Relaxed structures from a DFT study of Cu on Zr's site in ZrO2 (P21/c)

They can include metastable forms, forms that only their symmetry keeps from distorting, and reference structures, such as a clean host or a free molecule. Many lattices were held, and may come from another functional. Learned potentials proposed many of the starting structures, and made any amorphous part.

A supercell with the defect (1 Cu, 96 O and 47 Zr atoms, net moment 1 μB), relaxed in HSE06:
144
Lattice="-4.2917 -10.4497 -5.2508 4.2917 -10.4497 5.2508 -11.1685 5.2249 5.2802" pbc="T T T"
Zr -3.364 -10.267 -3.736
O -4.804 -8.994 -2.725
O -4.486 -11.758 -2.481
O -4.439 -6.534 -2.481
O -2.618 -14.778 -1.848
O -2.629 -9.575 -1.763
O -7.748 -9.541 -1.82
Cu -3.49 -7.988 -1.817
O -2.617 -4.329 -1.822
Zr -6.038 -5.467 -1.455
Zr -6.033 -10.644 -1.446
Zr -3.817 -13.286 -1.093
Zr -8.961 -8.063 -1.077
O -2.148 -7.101 -0.889
O -2.106 -17.373 -0.792
O -7.255 -12.151 -0.772
O -2.094 -12.179 -0.796
O -7.273 -6.95 -0.78
O -12.424 -6.932 -0.758
O -0.226 -19.64 -0.123
O -5.383 -14.429 -0.111
O -0.222 -14.403 -0.134
O -10.548 -9.181 -0.11
O -0.233 -9.181 -0.114
O -10.53 -3.958 -0.103
O -0.234 -3.962 -0.12
O -5.384 -3.882 -0.13
O -5.489 -9.308 0.044
O -4.917 -11.803 0.143
O -10.088 -6.496 0.143
O -5.056 -6.359 0.213
O -3.04 -13.984 0.788
O -8.228 -8.725 0.822
O -13.359 -3.513 0.841
O -8.193 -3.509 0.807
O -3.061 -3.47 0.804
Zr -1.339 -18.033 1.088
Zr -6.513 -12.871 1.119
Zr -1.353 -12.837 1.104
Zr -11.64 -7.621 1.12
Zr -6.431 -7.644 1.088
Zr -1.333 -7.596 1.099
Zr -11.634 -2.404 1.125
Zr -6.48 -2.376 1.109
Zr -1.35 -2.375 1.114
O -3.143 -8.678 1.154
Zr -4.231 -15.463 1.548
Zr 0.904 -15.432 1.514
Zr -9.388 -10.224 1.539
Zr 0.91 -10.221 1.522
Zr -9.376 -5.021 1.548
Zr -4.258 -4.99 1.523
Zr 0.897 -4.992 1.522
Zr -4.222 0.231 1.538
Zr -4.371 -10.306 1.555
O -2.556 -11.362 1.832
O -2.495 -6.061 1.788
O -2.493 -0.847 1.843
O -2.499 -16.568 1.865
O -7.687 -11.355 1.864
O -12.836 -6.119 1.879
O -7.693 -6.14 1.868
O -7.693 -0.9 1.861
O -5.802 -14.34 2.519
O -0.645 -14.328 2.502
O -10.965 -9.109 2.518
O -0.66 -9.083 2.489
O -10.961 -3.893 2.531
O -5.814 -3.872 2.515
O -0.653 -3.857 2.512
O -5.798 1.341 2.511
O -5.844 -9.117 2.603
O -0.21 -11.776 2.749
O -0.204 -6.562 2.737
O -5.358 -17.019 2.762
O -10.522 -11.803 2.769
O -5.373 -11.8 2.777
O -10.509 -6.571 2.778
O -5.345 -6.572 2.789
O -10.516 -1.349 2.77
O -5.346 -1.337 2.758
O -8.636 -14.781 3.44
O -3.469 -14.781 3.442
O -3.448 -9.507 3.361
O 1.668 -9.544 3.415
O -8.633 -4.327 3.441
O -3.481 -4.325 3.443
O -8.629 0.91 3.429
O -8.656 -9.572 3.46
Zr -6.924 -15.905 3.745
Zr -12.074 -10.662 3.737
Zr -1.765 -10.667 3.716
Zr -6.921 -5.46 3.736
Zr -1.776 -5.437 3.73
Zr -12.11 -0.237 3.736
Zr -6.92 -0.219 3.739
Zr -6.944 -10.668 3.772
Zr -12.063 -5.447 3.772
Zr -9.835 -13.289 4.177
Zr -4.665 -13.299 4.177
Zr 0.478 -13.266 4.152
Zr -9.83 -8.054 4.174
Zr -4.689 -8.05 4.17
Zr 0.476 -8.047 4.152
Zr -9.83 -2.84 4.166
Zr -4.68 -2.832 4.16
Zr -9.842 2.38 4.181
O -8.127 -12.183 4.49
O 2.192 -12.153 4.461
O -2.984 -12.123 4.478
O -8.118 -6.943 4.494
O -2.957 -6.937 4.461
O -8.131 -1.705 4.481
O -1.074 -9.171 5.125
O -6.243 -3.957 5.144
O -6.249 -9.18 5.184
O -10.941 -11.713 5.398
O -5.794 -11.719 5.399
O -0.629 -11.694 5.378
O -10.941 -6.49 5.405
O -5.786 -6.502 5.403
O -0.62 -6.502 5.386
O -11.011 -1.264 5.376
O -5.79 -1.269 5.388
O -10.938 3.948 5.41
O -3.891 -8.761 6.031
O 1.266 -8.724 6.047
O -9.068 -8.72 6.079
O -9.073 -3.498 6.063
O -3.919 -3.518 6.057
O -9.067 1.716 6.068
Zr -7.356 -7.617 6.385
Zr -2.192 -7.619 6.358
Zr -7.354 -2.389 6.368
Zr -5.111 -10.231 6.804
Zr -5.113 -5.011 6.797
O -8.553 -11.344 7.1
O -8.551 -6.112 7.111
O -3.402 -6.135 7.104
O -8.563 -0.897 7.098
O -6.689 -9.124 7.795
O -6.675 -3.887 7.774
O -6.226 -6.576 8.028
Zr -7.789 -5.44 9.004

A supercell with the defect (1 Cu, 96 O and 47 Zr atoms, net moment 3 μB), relaxed in HSE06:
144
Lattice="-4.2917 -10.4497 -5.2508 4.2917 -10.4497 5.2508 -11.1685 5.2249 5.2802" pbc="T T T"
Zr -3.4 -10.264 -3.756
O -4.951 -9.117 -2.747
O -4.485 -6.569 -2.498
O -4.518 -11.791 -2.429
O -2.58 -4.227 -1.857
O -2.608 -14.781 -1.826
O -7.772 -9.558 -1.836
O -2.617 -9.551 -1.838
Zr -6.065 -10.664 -1.501
Zr -6.072 -5.477 -1.525
Zr -3.808 -13.293 -1.071
Zr -8.971 -8.065 -1.084
Zr -3.806 -8.068 -1.105
O -2.097 -17.398 -0.79
O -7.263 -12.158 -0.778
O -2.106 -12.163 -0.776
O -7.261 -6.95 -0.774
O -12.415 -6.926 -0.756
O -2.118 -6.908 -0.783
O -0.211 -19.695 -0.139
O -5.376 -14.413 -0.108
O -0.218 -14.408 -0.119
O -10.525 -9.18 -0.105
O -5.376 -9.181 -0.116
O -0.24 -9.165 -0.131
O -10.53 -3.957 -0.105
O -5.379 -3.953 -0.132
O -0.251 -3.954 -0.12
O -10.077 -6.499 0.143
O -4.931 -6.485 0.137
O -4.938 -11.723 0.163
O -3.024 -3.473 0.727
O -3.042 -13.967 0.808
O -8.193 -8.748 0.803
O -3.05 -8.729 0.796
O -13.351 -3.534 0.813
O -8.195 -3.512 0.807
Zr -1.325 -18.103 1.087
Zr -6.5 -12.848 1.123
Zr -1.339 -12.834 1.1
Zr -11.646 -7.622 1.126
Zr -6.487 -7.612 1.121
Zr -1.342 -7.604 1.102
Zr -11.662 -2.389 1.119
Zr -6.499 -2.381 1.12
Zr -1.264 -2.392 1.167
Zr -4.242 -15.466 1.541
Zr 0.909 -15.449 1.517
Zr -9.396 -10.235 1.547
Zr -4.251 -10.226 1.539
Zr 0.881 -10.203 1.513
Zr -9.402 -5.005 1.544
Zr -4.222 -4.976 1.521
Zr 0.927 -5.006 1.524
Zr -4.243 0.22 1.53
O -2.532 -16.594 1.844
O -2.538 -11.344 1.842
O -2.532 -6.106 1.839
O -2.518 -0.898 1.794
O -7.693 -11.359 1.864
O -12.823 -6.129 1.876
O -7.691 -6.128 1.856
O -7.694 -0.895 1.851
O -5.807 -14.335 2.517
O -0.66 -14.34 2.512
O -10.958 -9.116 2.529
O -5.809 -9.102 2.52
O -0.667 -9.106 2.502
O -10.96 -3.879 2.524
O -5.798 -3.876 2.503
O -0.635 -3.879 2.521
O -5.81 1.346 2.514
O -0.214 -11.802 2.748
O -5.363 -17.017 2.766
O -10.513 -11.815 2.769
O -5.362 -11.794 2.78
O -10.498 -6.569 2.778
O -5.353 -6.557 2.769
O -0.21 -6.57 2.758
O -10.524 -1.33 2.778
O -5.362 -1.336 2.756
O -8.629 -14.761 3.414
O -3.478 -14.785 3.43
O -8.628 -9.547 3.437
O -3.479 -9.548 3.426
O 1.655 -9.547 3.383
O -8.626 -4.318 3.428
O -3.457 -4.297 3.397
O -8.636 0.919 3.433
Zr -6.927 -15.898 3.746
Zr -1.776 -10.664 3.733
Zr -1.768 -5.453 3.741
Zr -12.08 -5.444 3.745
Zr -6.923 -5.446 3.744
Zr -6.939 -0.202 3.742
Zr -12.065 -10.682 3.756
Zr -6.933 -10.687 3.761
Zr -12.071 -0.212 3.76
Zr 0.405 -13.306 4.132
Zr -9.866 -13.334 4.187
Zr -4.677 -13.287 4.169
Zr -9.821 -8.056 4.176
Zr -4.684 -8.059 4.166
Zr 0.493 -8.066 4.157
Zr -9.833 -2.831 4.166
Zr -4.679 -2.83 4.164
Zr -9.868 2.449 4.201
O 2.278 -11.976 4.389
O -8.138 -12.163 4.5
O -2.958 -12.164 4.475
O -8.118 -6.927 4.498
O -2.973 -6.929 4.473
O -8.129 -1.703 4.477
O -1.09 -9.188 5.136
O -6.242 -3.959 5.14
O -6.246 -9.18 5.156
O -10.941 -11.729 5.404
O -5.793 -11.723 5.404
O -0.611 -11.728 5.37
O -10.943 -6.487 5.404
O -5.784 -6.506 5.41
O -0.637 -6.501 5.388
O -10.943 -1.263 5.403
O -5.794 -1.269 5.39
O -10.822 3.786 5.591
O -3.906 -8.74 6.047
O 1.234 -8.731 6.046
O -9.074 -3.507 6.046
O -3.913 -3.523 6.045
O -9.059 -8.728 6.066
O -9.028 1.667 6.057
Zr -7.34 -7.613 6.396
Zr -2.202 -7.617 6.366
Zr -7.363 -2.385 6.361
Zr -5.108 -10.215 6.808
Zr -5.124 -5.014 6.81
O -8.564 -11.341 7.127
O -8.56 -6.1 7.083
O -3.414 -6.139 7.113
O -8.555 -0.913 7.123
O -6.669 -9.083 7.786
O -6.725 -3.885 7.763
O -6.276 -6.512 8.06
Cu -7.828 -5.262 8.697
